Relaxed point defects in In9As8Te2Rb (I-4m2)

Each is one defect in a periodic cell, named by the atoms that it adds and removes. Nearby atoms may have rearranged, and its site needn't be the most stable one. Unless it was free, the lattice is the bulk crystal's, which may come from another functional.

One interstitial As atom (As49In54Rb6Te12, charge -3), loosely relaxed in r2SCAN+rVV10:
121
Lattice="8.644 4.322 0 8.644 -8.644 0 -2.161 -2.161 -32.0062" pbc="T T T"
In 2.152 -2.165 -31.996
In 10.793 -2.162 -31.997
As 6.525 -8.671 -30.583
As 6.419 -4.339 -30.586
As 2.152 -4.325 -30.495
As 10.796 -4.341 -30.526
As 2.148 -0.009 -30.495
As 6.467 -0.006 -30.522
In 8.571 -4.375 -29.074
In 13.017 -4.395 -29.075
In 8.623 -8.655 -28.955
In 4.32 -4.325 -28.959
In 4.315 -0.03 -28.963
In 8.623 0.002 -28.974
As 4.397 -6.576 -27.595
As 8.573 -2.236 -27.594
As 8.609 -6.467 -27.5
As 12.942 -6.489 -27.508
As -0.018 -2.172 -27.467
As 4.317 -2.175 -27.452
In 10.808 -2.413 -26.247
In 10.773 -6.538 -25.974
In 6.446 2.126 -25.953
In 6.466 -6.487 -25.917
In 2.144 -2.317 -25.876
In 6.502 -2.137 -25.932
As 2.137 -4.697 -24.729
As 10.783 -4.364 -24.496
As 2.152 -0.015 -24.462
As 6.491 -8.678 -24.45
As 6.428 -4.297 -24.434
As 6.502 0.004 -24.4
In 12.948 -4.347 -22.95
In 8.622 -4.284 -22.933
In 4.257 -4.201 -22.857
In 8.742 0.082 -22.893
In 8.63 -8.839 -22.824
In 4.327 -0.172 -22.813
As 2.2 -2.582 -22.716
As 4.421 -6.467 -21.474
As 8.563 -6.506 -21.491
As 12.789 -6.509 -21.435
As 8.816 -2.125 -21.411
As -0.428 -2.174 -21.102
As 4.798 -2.115 -21.075
In 2.186 -2.222 -20.056
In 10.657 -6.474 -19.953
In 10.964 -2.172 -19.953
In 6.502 -6.415 -19.876
In 6.104 2.297 -19.693
In 6.877 -1.935 -19.646
Te 2.18 -4.333 -18.178
Te 10.816 -4.323 -18.153
Te 2.162 -0.011 -18.223
Te 6.381 -8.472 -17.962
Te 6.591 -4.284 -18.046
Te 6.536 0.183 -17.838
Rb 0.084 -2.055 -16.063
Rb 4.312 -2.14 -16.13
Rb 8.705 -6.467 -16.04
Rb 4.289 -6.392 -16.005
Rb 12.91 -6.435 -16.002
Rb 8.705 -2.123 -16.008
Te 6.496 -4.29 -13.868
Te 15.139 -4.288 -13.861
Te 6.49 0.038 -13.854
Te 10.816 -4.283 -13.84
Te 2.191 0.03 -13.837
Te 10.807 0.053 -13.842
In 8.653 -8.628 -12.1
In 4.341 -4.296 -12.1
In 8.643 -4.299 -12.091
In 12.99 -4.298 -12.089
In 4.353 0.018 -12.078
In 8.636 0.028 -12.088
As 8.654 -6.466 -10.592
As 12.975 -6.458 -10.579
As 4.33 -2.146 -10.575
As 8.653 -2.137 -10.584
As 12.977 -2.135 -10.585
As 8.654 2.186 -10.578
In 6.497 -6.465 -9.079
In 10.809 -6.464 -9.079
In 2.169 -2.145 -9.07
In 6.495 -2.144 -9.073
In 10.813 -2.143 -9.079
In 6.492 2.183 -9.072
As 6.498 -4.307 -7.571
As 10.801 -4.304 -7.575
As 15.132 -4.301 -7.568
As 2.162 0.019 -7.572
As 6.49 0.019 -7.572
As 10.808 0.014 -7.568
In 8.649 -8.634 -6.051
In 4.332 -4.314 -6.065
In 12.961 -4.313 -6.066
In 4.325 0.013 -6.063
In 8.647 0.007 -6.051
In 8.65 -4.31 -6.043
As 12.963 -6.471 -4.565
As 4.329 -2.153 -4.569
As 12.958 -2.154 -4.568
As 8.647 2.169 -4.552
As 8.641 -6.476 -4.547
As 8.644 -2.149 -4.542
In 6.465 -6.49 -3.043
In 10.808 -6.48 -3.036
In 2.174 -2.164 -3.046
In 6.474 -2.154 -3.031
In 10.81 -2.152 -3.03
In 6.476 2.165 -3.044
As 6.447 -4.329 -1.553
As 2.177 -0.008 -1.552
As 10.807 -4.32 -1.545
As 15.12 -4.327 -1.539
As 6.462 0.01 -1.541
As 10.801 0.009 -1.532
In 8.62 -4.34 -0.053
In 12.961 -4.344 -0.006
In 8.625 0.009 -0.024
In 8.657 4.291 -0.041

One interstitial As atom (As49In54Rb6Te12, charge +2, atomic moments summing to 0.5 μB), loosely relaxed in r2SCAN+rVV10:
121
Lattice="8.644 4.322 0 8.644 -8.644 0 -2.161 -2.161 -32.0062" pbc="T T T"
As 6.487 -8.641 -30.524
As 2.149 -4.321 -30.524
As 6.483 -4.319 -30.52
As 10.8 -4.322 -30.522
As 2.154 0.002 -30.52
As 6.484 0 -30.522
In 8.641 -8.64 -29.023
In 4.314 -4.317 -29.043
In 8.642 -4.318 -29.026
In 12.968 -4.316 -29.042
In 4.32 0.005 -29.04
In 8.639 0.005 -29.022
As 4.323 -6.478 -27.523
As 8.647 -6.479 -27.503
As 12.982 -6.477 -27.524
As 0 -2.157 -27.498
As 4.306 -2.159 -27.525
As 8.643 -2.158 -27.503
In 6.475 -6.481 -26.029
In 10.827 -6.478 -26.043
In 2.163 -2.162 -26.014
In 6.462 -2.168 -26.044
In 10.815 -2.161 -26.029
In 6.482 2.164 -26.013
As 6.487 -8.636 -24.493
As 2.169 -4.329 -24.493
As 6.476 -4.317 -24.506
As 10.825 -4.327 -24.509
As 2.191 0.014 -24.504
As 6.468 -0.015 -24.505
In 8.674 -8.595 -23.042
In 4.329 -4.364 -23.005
In 8.653 -4.325 -23.05
In 12.974 -4.281 -23.006
In 8.629 -0.054 -23.042
In 4.331 -0.002 -22.992
As 0.007 -2.164 -21.588
As 8.587 -6.457 -21.489
As 8.713 -2.194 -21.49
As 4.326 -6.485 -21.415
As 12.965 -6.461 -21.44
As 4.339 -2.186 -21.438
In 10.716 -6.303 -20.002
In 2.081 -2.33 -20.028
In 6.585 -2.348 -20.001
In 6.578 2.317 -20.026
In 6.477 -6.467 -19.908
In 10.821 -2.186 -19.905
As 4.326 0.003 -19.267
Te 1.893 -0.013 -18.164
Te 6.76 0 -18.162
Te 6.666 -8.641 -18.111
Te 1.988 -4.333 -18.109
Te 6.454 -4.335 -18.083
Te 10.852 -4.318 -18.083
Rb 13.001 -6.447 -15.857
Rb 4.292 -2.202 -15.856
Rb 12.97 -2.163 -15.867
Rb 8.645 -6.415 -15.78
Rb 8.648 -2.233 -15.782
Rb 8.646 2.159 -15.689
Te 6.464 -4.324 -13.808
Te 10.824 -4.328 -13.81
Te 15.123 -4.303 -13.823
Te 2.175 0.022 -13.848
Te 6.471 -0.024 -13.842
Te 10.813 -0.025 -13.821
In 8.653 -8.635 -12.051
In 8.639 -0.01 -12.051
In 4.314 -4.327 -12.021
In 8.644 -4.322 -12.042
In 12.975 -4.321 -12.024
In 4.32 0.001 -12.046
As 8.647 -6.482 -10.557
As 12.971 -6.488 -10.554
As 4.316 -2.155 -10.556
As 8.639 -2.162 -10.556
As 8.645 2.161 -10.575
As 12.966 -2.163 -10.54
In 6.489 -6.484 -9.034
In 10.807 -6.481 -9.039
In 2.154 -2.16 -9.042
In 6.478 -2.157 -9.04
In 10.799 -2.16 -9.035
In 6.491 2.159 -9.044
As 6.482 -4.319 -7.549
As 10.801 -4.322 -7.545
As 15.128 -4.326 -7.548
As 2.156 0 -7.548
As 6.483 0.002 -7.546
As 10.8 0.003 -7.546
In 8.642 -8.645 -6.034
In 4.32 -4.322 -6.039
In 8.64 -4.32 -6.035
In 12.966 -4.323 -6.038
In 4.319 0.002 -6.038
In 8.642 0 -6.033
As 8.637 -6.482 -4.537
As 12.962 -6.482 -4.536
As 4.318 -2.16 -4.54
As 8.639 -2.16 -4.534
As 12.965 -2.161 -4.54
As 8.64 2.161 -4.534
In 6.478 -6.483 -3.03
In 10.798 -6.482 -3.035
In 2.158 -2.162 -3.034
In 6.475 -2.16 -3.031
In 10.803 -2.163 -3.037
In 6.479 2.16 -3.03
As 6.48 -4.321 -1.523
As 10.803 -4.321 -1.528
As 15.126 -4.322 -1.523
As 2.158 0.001 -1.53
As 6.48 0.001 -1.522
As 10.804 -0.002 -1.531
In 8.645 -4.318 -0.03
In 12.963 -4.322 -0.029
In 0.002 0.001 -0.028
In 4.316 0.002 -0.029
In 8.647 0 -0.031
In 12.961 -0.001 -0.029

One interstitial Rb atom (As48In54Rb7Te12, charge +1), relaxed in r2SCAN+rVV10:
121
Lattice="8.644 4.322 0 8.644 -8.644 0 -2.161 -2.161 -32.0062" pbc="T T T"
As 6.481 -8.651 -30.526
As 2.149 -4.33 -30.535
As 6.489 -4.332 -30.521
As 10.796 -4.331 -30.527
As 2.144 -0.007 -30.523
As 6.485 -0.009 -30.533
In 8.631 -8.661 -29.015
In 4.313 -4.34 -29.048
In 8.647 -4.341 -29.013
In 12.959 -4.339 -29.038
In 4.318 -0.02 -29.049
In 8.638 -0.016 -29.027
As 4.318 -2.181 -27.553
As 4.306 -6.498 -27.546
As 8.641 -6.504 -27.509
As 12.968 -6.507 -27.548
As -0.007 -2.184 -27.515
As 8.643 -2.173 -27.517
In 6.454 -6.5 -26.045
In 10.823 -6.524 -26.039
In 2.171 -2.189 -26.046
In 6.466 -2.19 -26.047
In 10.81 -2.177 -26.025
In 6.465 2.123 -26.03
As 6.467 -8.665 -24.555
As 10.814 -4.358 -24.55
As 2.198 -4.332 -24.522
As 6.442 -4.343 -24.534
As 2.198 -0.041 -24.529
As 6.444 -0.045 -24.526
In 8.651 -8.65 -23.1
In 8.629 -4.389 -23.099
In 8.643 -0.028 -23.103
In 12.964 -4.359 -23.044
In 4.328 -4.316 -22.966
In 4.32 -0.07 -22.963
As 8.645 -6.521 -21.565
As -0.104 -2.177 -21.618
As 8.727 -2.209 -21.632
As 4.347 -6.53 -21.528
As 12.937 -6.505 -21.518
As 4.323 -2.195 -21.384
In 10.832 -2.274 -20.055
In 1.972 -2.204 -20.083
In 6.669 -2.172 -20.07
In 6.508 -6.587 -20.047
In 10.775 -6.453 -20.034
In 6.441 2.196 -20.024
Te 6.73 -4.414 -18.318
Te 10.591 -0.124 -18.316
Te 1.962 0.016 -18.299
Te 6.612 0.042 -18.273
Te 6.478 -8.671 -18.195
Te 10.84 -4.348 -18.202
Rb 4.31 -2.269 -17.547
Rb 4.325 -6.46 -16.128
Rb 12.967 -6.512 -16.101
Rb 8.66 -6.49 -16.028
Rb 8.572 -2.185 -15.921
Rb 0.081 -2.126 -15.933
Rb 4.355 -2.102 -14.465
Te 10.833 -4.301 -13.873
Te 15.118 -4.299 -13.867
Te 10.775 -0.177 -13.756
Te 6.542 -4.516 -13.745
Te 2.116 0.239 -13.723
Te 6.55 0.26 -13.715
In 12.974 -4.289 -12.101
In 8.568 -8.605 -12.019
In 8.733 -4.325 -12.031
In 4.335 -4.475 -11.949
In 8.673 0.023 -11.942
In 4.327 0.218 -11.927
As 4.331 -2.134 -10.651
As 8.649 -6.461 -10.506
As 8.644 -2.175 -10.526
As 8.668 2.213 -10.515
As 12.976 -6.332 -10.437
As 12.967 -2.244 -10.446
In 6.45 -2.156 -9.065
In 2.216 -2.125 -9.057
In 6.512 -6.464 -8.975
In 10.784 -6.459 -8.971
In 10.774 -2.164 -8.978
In 6.53 2.199 -8.977
As 6.465 -4.286 -7.524
As 10.786 -4.308 -7.477
As 15.152 -4.298 -7.482
As 2.188 0.004 -7.519
As 6.484 -0.001 -7.55
As 10.811 0.035 -7.549
In 8.675 -8.639 -5.995
In 4.309 -4.314 -6.014
In 8.615 -4.301 -5.994
In 12.971 -4.315 -6
In 4.344 0.009 -6.009
In 8.647 0.011 -6.038
As 8.641 -6.471 -4.515
As 12.974 -6.479 -4.514
As 4.322 -2.154 -4.519
As 8.636 -2.135 -4.517
As 12.965 -2.15 -4.518
As 8.646 2.157 -4.521
In 6.481 -6.485 -3.008
In 10.804 -6.475 -3.017
In 2.161 -2.165 -3.014
In 6.477 -2.153 -3.007
In 10.801 -2.16 -3.02
In 6.489 2.16 -3.008
As 6.486 -4.32 -1.518
As 10.804 -4.319 -1.522
As 15.126 -4.324 -1.513
As 2.155 0.001 -1.53
As 6.48 0.002 -1.507
As 10.806 -0.004 -1.521
In 8.647 -4.326 -0.017
In 12.961 -4.33 -0.017
In 0.004 -0.004 -0.018
In 4.309 -0.002 -0.019
In 8.649 -0.012 -0.016
In 12.965 -0.009 -0.021

One interstitial In atom (As48In55Rb6Te12, charge +3), relaxed in r2SCAN+rVV10:
121
Lattice="8.644 4.322 0 8.644 -8.644 0 -2.161 -2.161 -32.0062" pbc="T T T"
In 6.479 -6.489 -31.998
In 10.807 -6.489 -31.995
In 2.154 -2.165 -31.999
In 6.485 -2.168 -31.999
In 10.805 -2.169 -31.995
In 6.48 2.158 -31.995
As 6.484 -8.649 -30.511
As 2.161 -4.328 -30.514
As 6.486 -4.329 -30.513
As 10.81 -4.329 -30.51
As 2.163 -0.007 -30.511
As 6.487 -0.007 -30.515
In 8.647 -8.652 -28.998
In 4.325 -4.333 -29.002
In 8.648 -4.333 -29
In 12.971 -4.333 -28.997
In 4.328 -0.014 -29.001
In 8.646 -0.009 -28.999
As 4.335 -6.492 -27.505
As 8.653 -6.492 -27.503
As 12.978 -6.496 -27.507
As 0.008 -2.17 -27.505
As 4.336 -2.173 -27.506
As 8.655 -2.171 -27.506
In 6.494 -6.49 -25.999
In 10.818 -6.495 -26.005
In 2.173 -2.171 -26.008
In 6.497 -2.172 -26.001
In 10.818 -2.17 -26.005
In 6.493 2.152 -26.001
As 6.499 -8.654 -24.496
As 2.182 -4.331 -24.506
As 6.505 -4.33 -24.493
As 10.825 -4.333 -24.505
As 2.177 -0.012 -24.504
As 6.502 -0.011 -24.499
In 8.665 -8.659 -23.008
In 4.34 -4.327 -23.007
In 8.672 -4.331 -23.004
In 12.981 -4.329 -23.005
In 4.338 -0.011 -23.012
In 8.669 -0.008 -23.012
As 4.334 -6.489 -21.492
As 8.67 -6.496 -21.495
As 12.979 -6.497 -21.495
As 0.029 -2.175 -21.49
As 4.331 -2.167 -21.489
As 8.668 -2.165 -21.492
In 6.503 -6.495 -20.021
In 10.824 -6.497 -19.999
In 2.18 -2.171 -19.985
In 6.5 -2.166 -20.019
In 10.823 -2.169 -19.995
In 6.502 2.144 -20.02
Te 6.52 -8.659 -18.23
Te 2.176 -4.334 -18.186
Te 6.482 -4.329 -18.23
Te 10.82 -4.334 -18.206
Te 2.183 -0.007 -18.187
Te 6.498 -0.009 -18.213
Rb 4.375 -6.518 -16.306
Rb 8.615 -6.47 -16.304
Rb 13.007 -6.465 -16.308
Rb 0.007 -2.161 -16.265
Rb 4.343 -2.173 -16.263
Rb 8.625 -2.203 -16.306
Te 6.471 -4.327 -13.967
Te 15.127 -4.328 -13.966
Te 6.48 -0.002 -13.974
Te 10.799 -4.333 -13.919
Te 10.802 -0.39 -13.754
Te 2.149 0.376 -13.757
In 2.145 -2.167 -12.6
In 8.6 -4.347 -12.167
In 12.997 -4.303 -12.167
In 8.391 -8.464 -11.997
In 4.563 -4.504 -11.998
In 8.418 -0.191 -12.015
In 4.535 0.18 -12.02
As 4.252 -2.157 -10.695
As 8.689 2.154 -10.692
As 8.607 -6.378 -10.504
As 12.985 -6.367 -10.538
As 8.597 -2.287 -10.533
As 12.976 -2.27 -10.508
In 6.467 -6.487 -8.955
In 10.8 -6.468 -9.019
In 2.148 -2.16 -8.988
In 6.461 -2.204 -8.999
In 10.783 -2.179 -9.02
In 6.467 2.196 -8.998
As 2.156 0.014 -7.558
As 6.47 -0.004 -7.593
As 10.783 -0.017 -7.562
As 6.413 -4.326 -7.506
As 10.793 -4.324 -7.533
As 15.171 -4.326 -7.506
In 8.674 -8.649 -5.962
In 4.265 -4.324 -5.966
In 8.621 -4.314 -6.007
In 12.964 -4.337 -6.005
In 4.315 0.005 -6.015
In 8.627 -0.013 -6.017
As 8.624 -6.472 -4.527
As 12.953 -6.491 -4.529
As 8.62 -2.161 -4.53
As 12.947 -2.178 -4.527
As 4.297 -2.148 -4.529
As 8.631 2.139 -4.529
In 6.462 -6.489 -2.99
In 10.785 -6.481 -2.996
In 2.141 -2.168 -2.984
In 6.458 -2.165 -2.993
In 10.782 -2.175 -2.995
In 6.467 2.152 -2.992
As 6.478 -4.327 -1.517
As 10.802 -4.328 -1.511
As 15.124 -4.33 -1.517
As 2.151 -0.001 -1.518
As 6.478 -0.007 -1.513
As 10.806 -0.012 -1.517

One interstitial In atom (As48In55Rb6Te12, charge +1), relaxed in r2SCAN+rVV10:
121
Lattice="8.644 4.322 0 8.644 -8.644 0 -2.161 -2.161 -32.0062" pbc="T T T"
As 6.487 -8.648 -30.511
As 2.148 -4.322 -30.524
As 6.5 -4.329 -30.507
As 10.797 -4.328 -30.513
As 2.146 -0.004 -30.509
As 6.497 -0.006 -30.523
In 8.635 -8.653 -28.994
In 4.316 -4.325 -29.048
In 8.653 -4.335 -28.989
In 12.962 -4.332 -29.027
In 4.328 -0.011 -29.046
In 8.645 -0.01 -29.005
As 4.304 -6.483 -27.542
As 8.648 -6.499 -27.478
As 12.975 -6.504 -27.535
As -0.003 -2.179 -27.486
As 4.332 -2.17 -27.544
As 8.65 -2.165 -27.484
In 6.444 -6.481 -26.038
In 10.841 -6.534 -26.015
In 2.189 -2.176 -26.038
In 6.467 -2.179 -26.02
In 10.823 -2.175 -26.001
In 6.465 2.129 -26.005
As 6.451 -8.648 -24.546
As 10.841 -4.365 -24.533
As 2.222 -4.318 -24.507
As 6.447 -4.336 -24.503
As 2.216 -0.05 -24.489
As 6.435 -0.04 -24.49
In 8.638 -8.635 -23.112
In 8.65 -4.424 -23.098
In 8.66 -0.015 -23.111
In 12.974 -4.376 -23
In 4.336 -4.321 -22.928
In 4.325 -0.059 -22.895
As 8.811 -2.217 -21.675
As -0.195 -2.166 -21.634
As 4.374 -6.537 -21.494
As 8.678 -6.539 -21.539
As 12.926 -6.503 -21.443
As 4.327 -2.213 -21.313
In 1.869 -2.119 -20.117
In 6.782 -2.146 -20.103
In 6.545 -6.632 -20.034
In 10.863 -2.285 -20.026
In 10.766 -6.475 -19.941
In 6.421 2.143 -19.928
Te 10.493 -0.084 -18.35
Te 6.766 -4.422 -18.332
In 4.308 -2.595 -18.183
Te 6.527 -0.057 -18.212
Te 2.094 -0.033 -18.219
Te 6.494 -8.682 -18.147
Te 10.844 -4.327 -18.147
Rb 4.32 -6.38 -16.078
Rb 8.668 -6.492 -15.965
Rb 12.975 -6.498 -15.993
Rb 8.573 -2.159 -15.878
Rb 0.072 -2.123 -15.898
Rb 4.325 -2.003 -15.001
Te 10.82 -4.276 -13.864
Te 6.517 -4.398 -13.794
Te 15.11 -4.273 -13.848
Te 10.781 -0.06 -13.791
Te 2.109 0.186 -13.728
Te 6.539 0.196 -13.721
In 12.959 -4.287 -12.074
In 8.571 -8.613 -12.009
In 4.329 -4.369 -12.021
In 8.696 -4.323 -12.048
In 8.68 0.021 -11.958
In 4.32 0.119 -11.974
As 4.322 -2.139 -10.599
As 8.631 -6.456 -10.517
As 12.964 -6.391 -10.492
As 8.643 -2.174 -10.533
As 12.961 -2.173 -10.511
As 8.651 2.2 -10.511
In 6.461 -2.157 -9.05
In 6.479 -6.459 -9.003
In 10.787 -6.46 -9.003
In 10.79 -2.157 -9.008
In 2.19 -2.131 -9.037
In 6.493 2.184 -8.999
As 6.466 -4.296 -7.523
As 10.795 -4.307 -7.504
As 15.134 -4.301 -7.511
As 2.174 0.013 -7.523
As 6.479 0 -7.541
As 10.804 0.022 -7.542
In 8.654 -8.641 -6.014
In 4.309 -4.318 -6.015
In 8.626 -4.309 -6.01
In 12.969 -4.32 -6.012
In 4.332 0.006 -6.014
In 8.642 0.003 -6.032
As 8.638 -6.476 -4.521
As 12.972 -6.48 -4.515
As 4.32 -2.157 -4.518
As 12.965 -2.157 -4.518
As 8.635 -2.148 -4.517
As 8.642 2.159 -4.525
In 6.481 -6.485 -3.009
In 10.801 -6.477 -3.022
In 2.158 -2.163 -3.018
In 6.477 -2.157 -3.007
In 10.802 -2.164 -3.019
In 6.488 2.159 -3.009
As 6.485 -4.322 -1.508
As 10.804 -4.323 -1.517
As 15.126 -4.325 -1.505
As 2.157 0.003 -1.526
As 6.483 0 -1.501
As 10.808 -0.004 -1.52
In 8.648 -4.325 -0.009
In 12.96 -4.328 -0.01
In 0.007 0 -0.014
In 4.31 0.004 -0.017
In 8.655 -0.01 -0.012
In 12.963 -0.006 -0.013

One interstitial In atom (As48In55Rb6Te12, charge +2, atomic moments summing to 0.6 μB), relaxed in r2SCAN+rVV10:
121
Lattice="8.644 4.322 0 8.644 -8.644 0 -2.161 -2.161 -32.0062" pbc="T T T"
In 10.808 -6.487 -32.002
In 6.481 -2.167 -32.002
In 10.805 -2.166 -32.001
In 6.478 2.158 -32.002
As 6.482 -8.648 -30.509
As 2.162 -4.326 -30.51
As 6.484 -4.328 -30.51
As 10.81 -4.328 -30.508
As 2.163 -0.005 -30.508
As 6.484 -0.005 -30.512
In 8.645 -8.651 -29.002
In 4.324 -4.33 -29.002
In 8.648 -4.331 -29.002
In 12.969 -4.329 -28.998
In 4.327 -0.01 -29.001
In 8.645 -0.008 -29.003
As 4.334 -6.489 -27.501
As 8.652 -6.49 -27.501
As 12.977 -6.492 -27.501
As 0.008 -2.169 -27.503
As 4.334 -2.17 -27.501
As 8.654 -2.169 -27.503
In 6.494 -6.49 -25.996
In 10.816 -6.493 -26.002
In 2.171 -2.17 -26.003
In 6.496 -2.172 -25.998
In 10.817 -2.169 -26.002
In 6.494 2.153 -25.997
As 6.497 -8.653 -24.491
As 2.18 -4.33 -24.5
As 6.502 -4.33 -24.489
As 10.822 -4.332 -24.5
As 2.175 -0.01 -24.499
As 6.501 -0.01 -24.494
In 8.662 -8.657 -23.001
In 4.338 -4.329 -23
In 8.668 -4.329 -22.998
In 12.979 -4.331 -22.999
In 4.336 -0.011 -23.005
In 8.667 -0.007 -23.005
As 4.33 -6.49 -21.49
As 8.666 -6.494 -21.493
As 12.976 -6.497 -21.493
As 0.024 -2.174 -21.488
As 4.327 -2.168 -21.489
As 8.663 -2.165 -21.491
In 6.498 -6.494 -20.017
In 10.82 -6.499 -19.995
In 2.175 -2.173 -19.981
In 6.494 -2.162 -20.015
In 10.817 -2.167 -19.992
In 6.499 2.14 -20.015
Te 6.52 -8.661 -18.243
Te 2.171 -4.335 -18.195
Te 6.472 -4.326 -18.243
Te 10.819 -4.333 -18.219
Te 2.182 -0.009 -18.198
Te 6.497 -0.01 -18.22
Rb 4.375 -6.527 -16.251
Rb 8.608 -6.461 -16.251
Rb 13.011 -6.46 -16.255
Rb 8.616 -2.208 -16.252
Rb 0.007 -2.165 -16.199
Rb 4.332 -2.178 -16.199
Te 6.488 -4.334 -13.957
Te 15.112 -4.328 -13.956
Te 6.478 -0.007 -13.968
Te 10.799 -4.334 -13.912
Te 10.808 -0.433 -13.845
Te 2.152 0.419 -13.848
In 2.15 -2.168 -12.629
In 8.619 -4.332 -12.149
In 12.981 -4.323 -12.15
In 8.448 -8.48 -12.037
In 4.513 -4.492 -12.033
In 8.47 -0.174 -12.043
In 4.484 0.164 -12.045
As 4.294 -2.164 -10.675
As 8.648 2.158 -10.674
As 8.604 -6.394 -10.519
As 12.971 -6.392 -10.53
As 8.615 -2.262 -10.53
As 12.985 -2.26 -10.52
In 6.47 -6.49 -8.962
In 10.787 -6.477 -9.027
In 2.148 -2.164 -9.036
In 6.455 -2.193 -9.015
In 10.798 -2.175 -9.03
In 6.484 2.183 -9.014
As 2.154 -0.001 -7.561
As 6.473 -0.005 -7.569
As 10.789 -0.007 -7.564
As 6.437 -4.325 -7.506
As 10.795 -4.325 -7.534
As 15.15 -4.33 -7.504
In 8.666 -8.651 -5.983
In 4.278 -4.323 -5.987
In 8.629 -4.32 -6.008
In 12.959 -4.332 -6.006
In 4.316 0 -6.024
In 8.631 -0.009 -6.024
As 8.636 -6.48 -4.522
As 12.953 -6.493 -4.526
As 4.3 -2.153 -4.525
As 8.629 -2.16 -4.526
As 12.945 -2.171 -4.522
As 8.64 2.143 -4.524
In 6.467 -6.487 -3.003
In 10.794 -6.485 -2.996
In 2.147 -2.168 -2.988
In 6.464 -2.163 -3.004
In 10.786 -2.172 -2.996
In 6.473 2.154 -3.005
As 6.478 -4.325 -1.518
As 10.802 -4.328 -1.506
As 15.124 -4.328 -1.518
As 2.154 -0.003 -1.51
As 6.479 -0.004 -1.513
As 10.804 -0.01 -1.509
In 8.638 -4.327 0.003
In 4.319 -0.003 0.003

Te in place of one Rb atom (As48In54Rb5Te13, charge +1), loosely relaxed in r2SCAN+rVV10:
120
Lattice="8.644 4.322 0 8.644 -8.644 0 -2.161 -2.161 -32.0062" pbc="T T T"
In 6.457 -6.478 -31.999
In 10.784 -6.478 -32.001
In 15.104 -6.48 -31.997
In 6.458 -2.156 -31.998
In 10.783 -2.158 -32.002
As 6.465 -8.639 -30.497
As 2.146 -4.317 -30.504
As 6.462 -4.317 -30.496
As 10.79 -4.317 -30.503
As 2.145 0.004 -30.503
As 6.464 0.004 -30.494
In 8.633 -8.637 -28.989
In 4.302 -4.314 -28.981
In 8.631 -4.315 -28.991
In 12.948 -4.314 -28.985
In 4.302 0.009 -28.982
In 8.633 0.004 -28.989
As 4.308 -6.477 -27.478
As 8.646 -6.475 -27.488
As 12.955 -6.473 -27.477
As 0.005 -2.156 -27.488
As 4.314 -2.152 -27.478
As 8.646 -2.156 -27.485
In 6.483 -6.475 -25.989
In 10.797 -6.475 -25.96
In 2.157 -2.153 -25.962
In 6.486 -2.157 -25.98
In 10.797 -2.158 -25.956
In 6.486 2.167 -25.987
As 6.51 -8.635 -24.49
As 6.493 -4.32 -24.48
As 6.507 0.008 -24.483
As 2.17 -4.313 -24.449
As 10.803 -4.318 -24.442
As 2.17 0.008 -24.449
In 4.349 -4.319 -22.957
In 13.005 -4.313 -22.984
In 4.357 0.004 -22.971
In 8.648 -8.633 -22.945
In 8.629 -4.321 -22.939
In 8.65 0.021 -22.947
As 4.346 -6.49 -21.462
As 13.01 -6.471 -21.473
As 4.344 -2.152 -21.458
As 8.639 -6.483 -21.419
As -0.019 -2.146 -21.424
As 8.616 -2.145 -21.443
In 10.85 -6.446 -19.983
In 10.805 -2.204 -19.995
In 2.174 -2.126 -19.968
In 6.472 -6.496 -19.904
In 6.468 -2.138 -19.902
In 6.471 2.168 -19.891
Te 2.278 -4.35 -18.256
Te 10.952 -4.314 -18.2
Te 2.385 0.05 -18.237
Te 6.571 -8.662 -18.081
Te 6.544 -4.317 -18.137
Te 6.584 0.031 -18.077
Rb 0.439 -2.123 -16.292
Rb 8.833 -6.471 -16.204
Rb 8.748 -2.184 -16.149
Rb 12.953 -2.196 -16.117
Rb 4.342 -2.137 -16.124
Te 5.781 2.135 -15.32
Te 10.759 -4.365 -13.91
Te 6.448 -4.336 -13.875
Te 10.786 -0.001 -13.902
Te 2.129 0.06 -13.91
Te 15.022 -4.186 -13.807
Te 6.381 -0.169 -13.795
In 8.72 -8.689 -12.074
In 4.278 -4.345 -12.095
In 8.642 -4.323 -12.121
In 8.731 0.024 -12.054
In 12.764 -4.338 -12.027
In 4.131 -0.023 -12.009
As 8.568 -6.495 -10.616
As 12.902 -6.496 -10.552
As 4.256 -2.201 -10.565
As 8.573 -2.165 -10.608
As 12.894 -2.164 -10.568
As 8.577 2.156 -10.555
In 6.426 -6.5 -9.063
In 10.711 -6.495 -9.053
In 6.428 -2.164 -9.053
In 2.105 -2.18 -9.024
In 10.725 -2.154 -9.05
In 6.411 2.154 -9.022
As 6.439 -4.333 -7.569
As 10.743 -4.325 -7.566
As 15.08 -4.322 -7.547
As 2.106 -0.005 -7.55
As 6.434 -0.013 -7.547
As 10.748 -0.012 -7.534
In 8.598 -8.647 -6.018
In 4.284 -4.327 -6.031
In 8.593 -4.324 -6.031
In 12.91 -4.321 -6.036
In 4.271 -0.001 -6.025
In 8.591 -0.002 -6.011
As 8.6 -6.482 -4.53
As 12.918 -6.48 -4.534
As 4.278 -2.165 -4.533
As 8.597 -2.168 -4.527
As 12.918 -2.164 -4.533
As 8.597 2.161 -4.522
In 6.438 -6.484 -3.012
In 10.76 -6.48 -3.006
In 2.119 -2.162 -3.007
In 6.436 -2.16 -3.008
In 10.759 -2.16 -3.008
In 6.432 2.166 -3.007
As 6.456 -4.322 -1.514
As 10.778 -4.319 -1.508
As 15.102 -4.318 -1.51
As 2.133 0.002 -1.511
As 6.456 0.003 -1.513
As 10.777 0.001 -1.509
In 4.299 0.004 0.003
